Relaxed structures: P-3m1 ZrTe2(0001) on Pnma Tl2BeF4(100)

9 cells of ZrTe2(0001) on 2 of Tl2BeF4(100), with [2-1-10] along [010]; the film is strained by −1.7% and −4.2% in the plane and +2.4% along its normal. The learned potential PET-MAD placed the film on the substrate, for up to three pairs of terminations. DFT then relaxed up to 6 Å on each side of the interface, with the rest of the substrate held and the rest of the film rigid, and the same atoms of each slab alone.

The interface (20 Be, 80 F, 36 Te, 40 Tl and 18 Zr atoms), relaxed in r2SCAN+rVV10:
194
Lattice="-11.4633 0 0 -5.7316 -10.1866 0 0 0 46.08" pbc="T T F"
Tl -12.958 -7.175 6.817
Tl -7.226 -7.175 6.817
F -12.898 -3.842 7.41
F -7.166 -3.842 7.41
F -14.381 -8.765 8.172
F -8.649 -8.765 8.172
F -11.178 -8.301 8.16
F -5.446 -8.301 8.16
Tl -7.18 -1.303 8.193
Tl -1.449 -1.303 8.193
F -10.316 -0.518 8.372
F -4.585 -0.518 8.372
Be -15.778 -9.222 8.735
Be -10.046 -9.222 8.735
Be -12.918 -4.312 8.848
Be -7.186 -4.312 8.848
F -12.94 -5.887 8.947
F -7.209 -5.887 8.947
F -11.663 -3.791 9.624
F -8.433 -3.767 9.611
F -5.931 -3.791 9.624
F -2.701 -3.767 9.611
Tl -10.057 -5.912 9.71
Tl -4.325 -5.912 9.71
F -15.751 -9.066 10.287
F -10.02 -9.066 10.287
Tl -12.895 -8.306 10.636
Tl -7.163 -8.306 10.636
Tl -10.042 -1.859 10.774
Tl -4.31 -1.859 10.774
F -7.162 -0.932 11.122
F -1.431 -0.932 11.122
F -11.296 -6.603 12.249
F -5.564 -6.603 12.249
Tl -12.903 -4.117 12.171
Tl -7.171 -4.117 12.171
F -14.495 -6.606 12.253
F -8.763 -6.606 12.253
F -10.032 -4.443 12.342
F -4.301 -4.443 12.342
Be -7.165 -0.83 12.668
Be -1.433 -0.83 12.668
Be -10.03 -5.923 12.838
Be -4.299 -5.923 12.838
F -12.896 -9.533 13.169
F -7.165 -9.533 13.169
F -11.624 -1.505 13.251
F -8.436 -1.505 13.251
F -5.893 -1.505 13.251
F -2.705 -1.505 13.251
Tl -15.762 -9.261 13.397
Tl -10.03 -9.261 13.397
F -10.03 -6.012 14.381
F -4.299 -6.012 14.381
Tl -12.896 -7.035 14.552
Tl -7.165 -7.035 14.552
Tl -10.03 -3.152 14.753
Tl -4.299 -3.152 14.753
F -12.896 -4.175 14.924
F -7.165 -4.175 14.924
Tl -7.165 -0.926 15.907
Tl -1.433 -0.926 15.907
F -14.49 -8.681 16.054
F -11.302 -8.681 16.054
F -8.758 -8.681 16.054
F -5.571 -8.681 16.054
F -10.03 -0.654 16.136
F -4.299 -0.654 16.136
Be -12.896 -4.264 16.467
Be -7.165 -4.264 16.467
Be -15.762 -9.357 16.637
Be -10.03 -9.357 16.637
F -12.896 -5.747 16.968
F -7.165 -5.747 16.968
F -11.624 -3.588 17.05
F -8.436 -3.588 17.05
F -5.893 -3.588 17.05
F -2.705 -3.588 17.05
Tl -10.03 -6.019 17.196
Tl -4.299 -6.019 17.196
F -15.762 -9.268 18.18
F -10.03 -9.268 18.18
Tl -12.896 -8.245 18.351
Tl -7.165 -8.245 18.351
Tl -10.03 -1.942 18.552
Tl -4.299 -1.942 18.552
F -7.165 -0.918 18.723
F -1.433 -0.918 18.723
Tl -12.896 -4.167 19.706
Tl -7.165 -4.167 19.706
F -14.49 -6.598 19.853
F -11.302 -6.598 19.853
F -8.758 -6.598 19.853
F -5.571 -6.598 19.853
F -10.03 -4.439 19.935
F -4.299 -4.439 19.935
Be -7.165 -0.83 20.266
Be -1.433 -0.83 20.266
Be -10.033 -5.929 20.429
Be -4.296 -5.931 20.434
F -12.903 -9.538 20.786
F -7.152 -9.526 20.762
F -2.715 -1.477 20.84
F -11.635 -1.512 20.851
F -8.42 -1.529 20.856
F -5.89 -1.496 20.851
Tl -15.706 -9.194 20.971
Tl -10.065 -9.216 20.982
F -10.014 -6.023 21.966
F -4.319 -6.005 21.979
Tl -7.202 -6.924 22.182
Tl -4.275 -3.231 22.321
Tl -12.812 -6.875 22.424
Tl -10.053 -3.261 22.392
F -7.106 -4.061 22.64
F -12.845 -3.823 22.596
Tl -1.414 -0.579 23.292
Tl -7.145 -0.791 23.449
F -14.461 -8.692 23.639
F -11.335 -8.708 23.626
F -8.836 -8.598 23.594
F -5.506 -8.617 23.591
F -10.047 -0.658 23.57
F -4.279 -0.655 23.682
Be -12.845 -4.111 24.128
Be -15.737 -9.381 24.171
Be -10.054 -9.364 24.22
Be -7.116 -4.162 24.199
F -11.859 -5.244 24.436
F -2.836 -4.486 24.546
F -7.176 -5.674 24.604
F -5.787 -3.569 24.759
F -8.355 -3.423 24.753
Tl -4.615 -6.369 24.863
F -12.476 -2.81 24.916
Tl -9.704 -6.492 25.154
F -15.797 -9.49 25.683
F -9.997 -9.309 25.727
Tl -3.734 -2.286 25.674
Tl -10.197 -1.958 25.851
Te -12.167 -7.597 28.549
Te -4.524 -7.6 28.539
Te -6.429 -4.187 28.521
Te -2.618 -4.203 28.543
Te -0.734 -0.785 28.542
Te -8.348 -7.604 28.55
Te -10.257 -4.224 28.552
Te -8.323 -0.778 28.562
Te -4.552 -0.754 28.611
Zr -16.005 -9.839 30.361
Zr -12.184 -9.831 30.425
Zr -8.362 -9.832 30.406
Zr -14.085 -6.457 30.377
Zr -10.268 -6.457 30.388
Zr -6.444 -6.44 30.365
Zr -4.539 -3.052 30.384
Zr -12.181 -3.044 30.367
Zr -8.355 -3.048 30.365
Te -14.117 -8.686 32.216
Te -10.266 -8.69 32.235
Te -6.439 -8.685 32.203
Te -12.183 -5.298 32.197
Te -8.354 -5.296 32.196
Te -4.542 -5.296 32.199
Te -10.27 -1.906 32.184
Te -6.457 -1.913 32.215
Te -2.622 -1.916 32.207
Te -12.186 -7.545 35.404
Te -8.365 -7.545 35.404
Te -4.544 -7.545 35.404
Te -10.276 -4.149 35.404
Te -6.455 -4.149 35.404
Te -2.634 -4.149 35.404
Te -8.365 -0.754 35.404
Te -4.544 -0.754 35.404
Te -0.723 -0.754 35.404
Zr -16.011 -9.79 37.228
Zr -12.19 -9.79 37.228
Zr -8.368 -9.79 37.228
Zr -14.1 -6.394 37.228
Zr -10.279 -6.394 37.228
Zr -6.458 -6.394 37.228
Zr -12.19 -2.999 37.228
Zr -8.368 -2.999 37.228
Zr -4.547 -2.999 37.228
Te -14.097 -8.647 39.057
Te -10.276 -8.647 39.057
Te -6.455 -8.647 39.057
Te -12.187 -5.252 39.057
Te -8.366 -5.252 39.057
Te -4.544 -5.252 39.057
Te -10.276 -1.856 39.057
Te -6.455 -1.856 39.057
Te -2.634 -1.856 39.057

The strained slab of P-3m1 ZrTe2(0001) alone (36 Te and 18 Zr atoms), relaxed in r2SCAN+rVV10:
54
Lattice="-11.4633 0 0 -5.7316 -10.1866 0 0 0 24" pbc="T T F"
Te -12.153 -7.584 6.716
Te -8.334 -7.584 6.714
Te -4.512 -7.585 6.713
Te -10.243 -4.188 6.715
Te -6.425 -4.189 6.714
Te -2.6 -4.188 6.715
Te -8.335 -0.793 6.715
Te -4.513 -0.793 6.715
Te -0.692 -0.793 6.715
Zr -15.975 -9.834 8.544
Zr -12.155 -9.837 8.545
Zr -8.333 -9.834 8.543
Zr -14.063 -6.438 8.543
Zr -10.244 -6.441 8.544
Zr -6.422 -6.439 8.544
Zr -12.157 -3.042 8.544
Zr -8.338 -3.046 8.544
Zr -4.515 -3.044 8.543
Te -14.064 -8.686 10.369
Te -10.24 -8.686 10.368
Te -6.421 -8.686 10.368
Te -12.152 -5.29 10.368
Te -8.332 -5.29 10.367
Te -4.511 -5.291 10.368
Te -10.242 -1.895 10.368
Te -6.422 -1.896 10.368
Te -2.6 -1.894 10.367
Te -12.144 -7.533 13.634
Te -8.323 -7.533 13.634
Te -4.502 -7.533 13.634
Te -10.234 -4.138 13.634
Te -6.413 -4.138 13.634
Te -2.591 -4.138 13.634
Te -8.323 -0.742 13.634
Te -4.502 -0.742 13.634
Te -0.681 -0.742 13.634
Zr -15.968 -9.778 15.458
Zr -12.147 -9.778 15.458
Zr -8.326 -9.778 15.458
Zr -14.058 -6.383 15.458
Zr -10.237 -6.383 15.458
Zr -6.416 -6.383 15.458
Zr -12.147 -2.987 15.458
Zr -8.326 -2.987 15.458
Zr -4.505 -2.987 15.458
Te -14.055 -8.636 17.287
Te -10.234 -8.636 17.287
Te -6.413 -8.636 17.287
Te -12.145 -5.24 17.287
Te -8.323 -5.24 17.287
Te -4.502 -5.24 17.287
Te -10.234 -1.845 17.287
Te -6.413 -1.845 17.287
Te -2.592 -1.845 17.287
